Relaxed structures from a DFT study of SiMe3F adsorbed on amorphous HfO2 with 6.7 OH per nm²

They can include metastable forms and reference structures, such as a clean host or a free molecule. Learned potentials proposed many of the starting structures, and made any amorphous part.

A slab (C3FH23Hf28O63Si), relaxed in r2SCAN+rVV10 with the first 49 atoms held:
119
Lattice="11.0452 0 0 -0.3012 10.8186 0 0 0 34" pbc="T T F"
H 3.936 6.808 5
O 4.146 7.473 5.655
H 0.503 1.544 6.021
H 2.618 3.776 6.006
O 1.034 0.885 6.479
O 1.971 3.436 6.627
H 6.892 8.544 6.691
O 1.544 9.102 6.869
O 9.528 8.735 7.066
Hf 3.057 7.979 7.209
H 4.377 10.627 7.22
O 2.018 6.307 7.3
O 4.565 9.685 7.311
O 6.901 8.257 7.61
Hf -0.088 9.996 7.559
O 10.165 4.413 7.75
Hf 2.333 1.742 7.914
O 4.261 1.958 7.916
Hf 1.026 4.792 7.981
H 6.879 6.044 7.958
O 9.872 0.572 8.287
O 6.962 5.309 8.578
O 7.571 2.533 8.751
Hf 8.725 8.243 8.782
O 1.72 0.124 8.932
Hf 5.617 9.168 9.042
O 1.548 3.061 9.13
Hf 8.717 4.309 9.109
O 3.958 7.954 9.117
Hf 5.618 2.347 9.356
O 9.403 6.454 9.389
O 10.53 9.066 9.431
O 5.564 0.263 9.567
Hf 8.797 1.012 9.78
O 7.66 9.826 9.836
O 0.983 5.385 9.872
O 5.046 4.194 9.951
O 6.887 7.56 9.973
O 9.74 2.813 10.215
Hf 6.206 5.764 10.69
O 1.466 8.172 10.661
Hf 0.733 10.249 10.7
Hf -0.152 6.857 10.828
Hf 0.517 3.438 10.92
O 7.726 4.499 10.956
O 4.279 2.079 11.061
O 6.846 1.814 11.203
Hf 3.387 7.977 11.179
O 5.192 9.052 11.168
O 9.971 0.159 11.246
O 0.988 1.481 11.342
O 4.173 6.113 11.33
O 2.798 10.168 11.544
Hf 5.17 0.302 11.638
O 10.297 5.038 11.594
Hf 4.024 4.002 11.762
O 9.4 8.089 11.791
Hf 7.375 8.71 11.756
O 2.087 3.874 12.165
O 6.731 6.89 12.47
O 6.684 10.462 12.524
Hf 7.478 3.119 12.616
O 5.768 4.238 12.609
O 0.455 9.896 12.722
O 0.39 6.867 12.919
Hf 10.784 1.061 12.977
O 8.854 1.711 13.23
O -0.078 3.154 13.23
O 3.014 8.11 13.247
O 4.396 0.187 13.514
Hf 10.222 5.146 13.579
Hf 10.152 8.582 13.739
Hf 2.244 10.082 13.748
O 8.278 4.696 13.801
H 5.796 4.859 13.921
O 7.943 8.76 13.853
O 3.198 5.204 14.019
O 1.556 1.225 14.083
O 6.561 1.868 14.111
Hf 7.926 0.146 14.196
Hf 1.858 3.326 14.163
O 3.892 2.863 14.315
Hf 7.417 6.689 14.372
Hf 1.925 6.802 14.379
O 9.65 10.504 14.361
O 9.456 6.83 14.624
O 0.741 5.048 14.826
O 5.88 5.302 14.841
O 0.981 8.615 14.869
Hf 4.924 1.312 15.087
O 6.121 10.598 15.642
O 3.099 10.662 15.703
Hf 4.186 4.666 15.796
H 5.988 9.653 15.848
O 6.619 7.632 15.96
F 8.67 1.224 16.166
O 2.957 6.454 16.175
O 2.345 3.602 16.253
H 0.59 1.061 16.476
H 6.032 7.111 16.53
H 2.498 10.702 16.452
O 5.039 2.794 16.618
H 1.68 4.203 16.611
H 10.041 9.218 16.789
H 3.18 6.921 16.983
H 8.272 9.121 16.954
C 0.102 1.327 17.419
C 9.183 9.56 17.373
Si 9.455 0.589 17.479
H 0.079 2.417 17.489
H 5.512 2.816 17.45
O 4.923 5.535 17.483
H 5.67 5.193 17.977
H 0.723 0.96 18.241
H 9.291 9.151 18.383
H 7.415 0.77 18.838
C 8.42 1.196 18.896
H 8.337 2.285 18.884
H 8.848 0.904 19.858

A slab (C3FH23Hf28O63Si), relaxed in r2SCAN+rVV10 with the first 49 atoms held:
119
Lattice="11.0452 0 0 -0.3012 10.8186 0 0 0 34" pbc="T T F"
H 3.936 6.808 5
O 4.146 7.473 5.655
H 0.503 1.544 6.021
H 2.618 3.776 6.006
O 1.034 0.885 6.479
O 1.971 3.436 6.627
H 6.892 8.544 6.691
O 1.544 9.102 6.869
O 9.528 8.735 7.066
Hf 3.057 7.979 7.209
H 4.377 10.627 7.22
O 2.018 6.307 7.3
O 4.565 9.685 7.311
O 6.901 8.257 7.61
Hf -0.088 9.996 7.559
O 10.165 4.413 7.75
Hf 2.333 1.742 7.914
O 4.261 1.958 7.916
Hf 1.026 4.792 7.981
H 6.879 6.044 7.958
O 9.872 0.572 8.287
O 6.962 5.309 8.578
O 7.571 2.533 8.751
Hf 8.725 8.243 8.782
O 1.72 0.124 8.932
Hf 5.617 9.168 9.042
O 1.548 3.061 9.13
Hf 8.717 4.309 9.109
O 3.958 7.954 9.117
Hf 5.618 2.347 9.356
O 9.403 6.454 9.389
O 10.53 9.066 9.431
O 5.564 0.263 9.567
Hf 8.797 1.012 9.78
O 7.66 9.826 9.836
O 0.983 5.385 9.872
O 5.046 4.194 9.951
O 6.887 7.56 9.973
O 9.74 2.813 10.215
Hf 6.206 5.764 10.69
O 1.466 8.172 10.661
Hf 0.733 10.249 10.7
Hf -0.152 6.857 10.828
Hf 0.517 3.438 10.92
O 7.726 4.499 10.956
O 4.279 2.079 11.061
O 6.846 1.814 11.203
Hf 3.387 7.977 11.179
O 5.192 9.052 11.168
O 9.973 0.159 11.245
O 0.989 1.481 11.342
O 4.173 6.113 11.33
O 2.797 10.168 11.544
Hf 5.17 0.302 11.638
O 10.297 5.038 11.595
Hf 4.024 4.002 11.762
O 9.4 8.089 11.791
Hf 7.375 8.709 11.755
O 2.087 3.874 12.165
O 6.731 6.89 12.47
O 6.684 10.461 12.522
Hf 7.478 3.119 12.615
O 5.768 4.24 12.609
O 0.455 9.897 12.723
O 0.39 6.867 12.919
Hf 10.784 1.061 12.978
O 8.854 1.712 13.226
O -0.077 3.154 13.231
O 3.014 8.11 13.248
O 4.397 0.185 13.514
Hf 10.222 5.147 13.58
Hf 10.153 8.584 13.739
Hf 2.244 10.082 13.749
O 8.279 4.697 13.801
H 5.796 4.862 13.919
O 7.943 8.76 13.853
O 3.198 5.205 14.02
O 1.556 1.226 14.085
O 6.559 1.868 14.106
Hf 7.926 0.147 14.193
Hf 1.858 3.327 14.164
O 3.893 2.864 14.313
Hf 7.418 6.69 14.373
Hf 1.925 6.802 14.379
O 9.65 10.505 14.362
O 9.458 6.831 14.625
O 0.741 5.047 14.827
O 5.881 5.305 14.84
O 0.981 8.616 14.87
Hf 4.924 1.314 15.085
O 6.125 10.601 15.644
O 3.1 10.663 15.703
Hf 4.188 4.667 15.796
H 5.99 9.656 15.849
O 6.626 7.632 15.964
F 8.655 1.259 16.141
O 2.958 6.454 16.175
O 2.349 3.6 16.253
H 0.561 1.165 16.535
H 6.038 7.112 16.534
H 2.502 10.699 16.453
O 5.044 2.796 16.615
H 1.683 4.196 16.615
H 10.043 9.3 16.814
H 3.18 6.921 16.984
H 8.278 9.169 16.983
H 5.524 2.817 17.444
C 9.18 9.629 17.398
Si 9.41 0.657 17.485
C 0.038 1.439 17.458
H -0.022 2.528 17.498
O 4.923 5.535 17.484
H 5.667 5.191 17.981
H 0.65 1.113 18.303
H 9.297 9.231 18.412
H 7.322 0.819 18.77
H 8.22 2.348 18.833
C 8.318 1.26 18.861
H 8.715 0.986 19.841

A slab (C3FH23Hf28O63Si), relaxed in r2SCAN+rVV10 with the first 49 atoms held:
119
Lattice="11.0452 0 0 -0.3012 10.8186 0 0 0 34" pbc="T T F"
H 3.936 6.808 5
O 4.146 7.473 5.655
H 0.503 1.544 6.021
H 2.618 3.776 6.006
O 1.034 0.885 6.479
O 1.971 3.436 6.627
H 6.892 8.544 6.691
O 1.544 9.102 6.869
O 9.528 8.735 7.066
Hf 3.057 7.979 7.209
H 4.377 10.627 7.22
O 2.018 6.307 7.3
O 4.565 9.685 7.311
O 6.901 8.257 7.61
Hf -0.088 9.996 7.559
O 10.165 4.413 7.75
Hf 2.333 1.742 7.914
O 4.261 1.958 7.916
Hf 1.026 4.792 7.981
H 6.879 6.044 7.958
O 9.872 0.572 8.287
O 6.962 5.309 8.578
O 7.571 2.533 8.751
Hf 8.725 8.243 8.782
O 1.72 0.124 8.932
Hf 5.617 9.168 9.042
O 1.548 3.061 9.13
Hf 8.717 4.309 9.109
O 3.958 7.954 9.117
Hf 5.618 2.347 9.356
O 9.403 6.454 9.389
O 10.53 9.066 9.431
O 5.564 0.263 9.567
Hf 8.797 1.012 9.78
O 7.66 9.826 9.836
O 0.983 5.385 9.872
O 5.046 4.194 9.951
O 6.887 7.56 9.973
O 9.74 2.813 10.215
Hf 6.206 5.764 10.69
O 1.466 8.172 10.661
Hf 0.733 10.249 10.7
Hf -0.152 6.857 10.828
Hf 0.517 3.438 10.92
O 7.726 4.499 10.956
O 4.279 2.079 11.061
O 6.846 1.814 11.203
Hf 3.387 7.977 11.179
O 5.192 9.052 11.168
O 9.965 0.16 11.256
O 0.983 1.479 11.34
O 4.175 6.113 11.33
O 2.798 10.175 11.548
Hf 5.155 0.3 11.636
O 10.296 5.036 11.594
Hf 7.385 8.701 11.745
Hf 4.025 4.004 11.767
O 9.409 8.091 11.789
O 2.088 3.869 12.161
O 6.74 6.885 12.47
O 6.69 10.46 12.494
Hf 7.481 3.126 12.606
O 5.771 4.243 12.612
O 0.455 9.904 12.728
O 0.396 6.866 12.917
Hf 10.791 1.063 12.987
O 8.859 1.72 13.235
O -0.073 3.155 13.237
O 3.02 8.108 13.242
O 4.427 0.16 13.528
Hf 10.224 5.151 13.579
Hf 10.162 8.595 13.749
O 8.284 4.69 13.812
O 7.946 8.767 13.833
Hf 2.252 10.085 13.76
H 5.796 4.873 13.927
O 3.197 5.188 14.018
Hf 7.919 0.134 14.147
O 1.569 1.225 14.075
O 6.57 1.87 14.1
Hf 1.863 3.327 14.165
O 3.896 2.849 14.314
Hf 7.416 6.705 14.379
Hf 1.937 6.798 14.376
O 9.635 10.519 14.39
O 9.459 6.841 14.613
O 0.737 5.049 14.834
O 5.88 5.315 14.848
O 0.994 8.615 14.861
Hf 4.936 1.319 15.098
O 3.118 10.672 15.708
O 6.232 10.675 15.694
H 8.321 2.407 15.81
Hf 4.195 4.65 15.812
O 6.6 7.692 15.924
H 6.134 9.737 15.955
O 2.975 6.455 16.164
H 10.008 2.25 16.325
O 2.343 3.587 16.255
H 6.052 7.181 16.537
H 2.523 10.713 16.462
O 5.074 2.799 16.606
H 1.685 4.187 16.623
C 8.97 2.173 16.661
H 7.66 5.109 16.651
H 9.398 5.419 16.843
H 8.799 1.143 16.988
H 3.176 6.907 16.987
H 5.64 2.829 17.386
C 8.491 5.105 17.365
O 4.904 5.493 17.508
Si 8.611 3.381 18.023
H 5.517 5.059 18.106
H 8.27 5.848 18.134
F 7.108 3.034 18.567
H 10.783 3.413 19.177
C 9.753 3.195 19.469
H 9.729 2.177 19.863
H 9.484 3.878 20.278

A slab (C3FH23Hf28O63Si), relaxed in r2SCAN+rVV10 with the first 49 atoms held:
119
Lattice="11.0452 0 0 -0.3012 10.8186 0 0 0 34" pbc="T T F"
H 3.936 6.808 5
O 4.146 7.473 5.655
H 0.503 1.544 6.021
H 2.618 3.776 6.006
O 1.034 0.885 6.479
O 1.971 3.436 6.627
H 6.892 8.544 6.691
O 1.544 9.102 6.869
O 9.528 8.735 7.066
Hf 3.057 7.979 7.209
H 4.377 10.627 7.22
O 2.018 6.307 7.3
O 4.565 9.685 7.311
O 6.901 8.257 7.61
Hf -0.088 9.996 7.559
O 10.165 4.413 7.75
Hf 2.333 1.742 7.914
O 4.261 1.958 7.916
Hf 1.026 4.792 7.981
H 6.879 6.044 7.958
O 9.872 0.572 8.287
O 6.962 5.309 8.578
O 7.571 2.533 8.751
Hf 8.725 8.243 8.782
O 1.72 0.124 8.932
Hf 5.617 9.168 9.042
O 1.548 3.061 9.13
Hf 8.717 4.309 9.109
O 3.958 7.954 9.117
Hf 5.618 2.347 9.356
O 9.403 6.454 9.389
O 10.53 9.066 9.431
O 5.564 0.263 9.567
Hf 8.797 1.012 9.78
O 7.66 9.826 9.836
O 0.983 5.385 9.872
O 5.046 4.194 9.951
O 6.887 7.56 9.973
O 9.74 2.813 10.215
Hf 6.206 5.764 10.69
O 1.466 8.172 10.661
Hf 0.733 10.249 10.7
Hf -0.152 6.857 10.828
Hf 0.517 3.438 10.92
O 7.726 4.499 10.956
O 4.279 2.079 11.061
O 6.846 1.814 11.203
Hf 3.387 7.977 11.179
O 5.192 9.052 11.168
O 9.972 0.159 11.246
O 0.988 1.481 11.342
O 4.173 6.113 11.33
O 2.797 10.167 11.544
Hf 5.17 0.302 11.638
O 10.297 5.038 11.594
Hf 4.024 4.002 11.762
O 9.4 8.089 11.791
Hf 7.375 8.71 11.756
O 2.086 3.874 12.165
O 6.731 6.89 12.47
O 6.684 10.462 12.524
Hf 7.478 3.119 12.615
O 5.768 4.239 12.609
O 0.455 9.897 12.723
O 0.39 6.867 12.919
Hf 10.784 1.061 12.978
O 8.854 1.711 13.228
O -0.078 3.154 13.231
O 3.014 8.11 13.248
O 4.396 0.186 13.514
Hf 10.222 5.146 13.579
Hf 10.152 8.583 13.739
Hf 2.244 10.082 13.748
O 8.278 4.697 13.801
H 5.796 4.86 13.92
O 7.943 8.76 13.853
O 3.198 5.204 14.02
O 1.556 1.226 14.085
O 6.56 1.868 14.109
Hf 7.926 0.146 14.195
Hf 1.858 3.326 14.163
O 3.893 2.863 14.314
Hf 7.418 6.689 14.373
Hf 1.925 6.802 14.379
O 9.65 10.504 14.362
O 9.457 6.83 14.624
O 0.741 5.047 14.827
O 5.881 5.303 14.841
O 0.981 8.615 14.869
Hf 4.924 1.313 15.085
O 6.122 10.598 15.642
O 3.099 10.662 15.703
Hf 4.187 4.666 15.796
H 5.988 9.653 15.847
O 6.622 7.631 15.961
F 8.659 1.238 16.156
O 2.958 6.453 16.175
O 2.346 3.6 16.253
H 0.57 1.116 16.509
H 6.034 7.111 16.531
H 2.499 10.702 16.452
O 5.041 2.794 16.617
H 1.681 4.199 16.612
H 10.039 9.256 16.806
H 3.18 6.92 16.984
H 8.272 9.142 16.971
C 0.065 1.383 17.443
H 5.517 2.816 17.447
C 9.178 9.591 17.389
Si 9.428 0.62 17.486
H 0.019 2.472 17.5
O 4.923 5.534 17.484
H 5.667 5.191 17.979
H 0.683 1.037 18.275
H 9.29 9.187 18.401
H 7.361 0.793 18.805
C 8.363 1.223 18.883
H 8.275 2.312 18.867
H 8.773 0.936 19.853
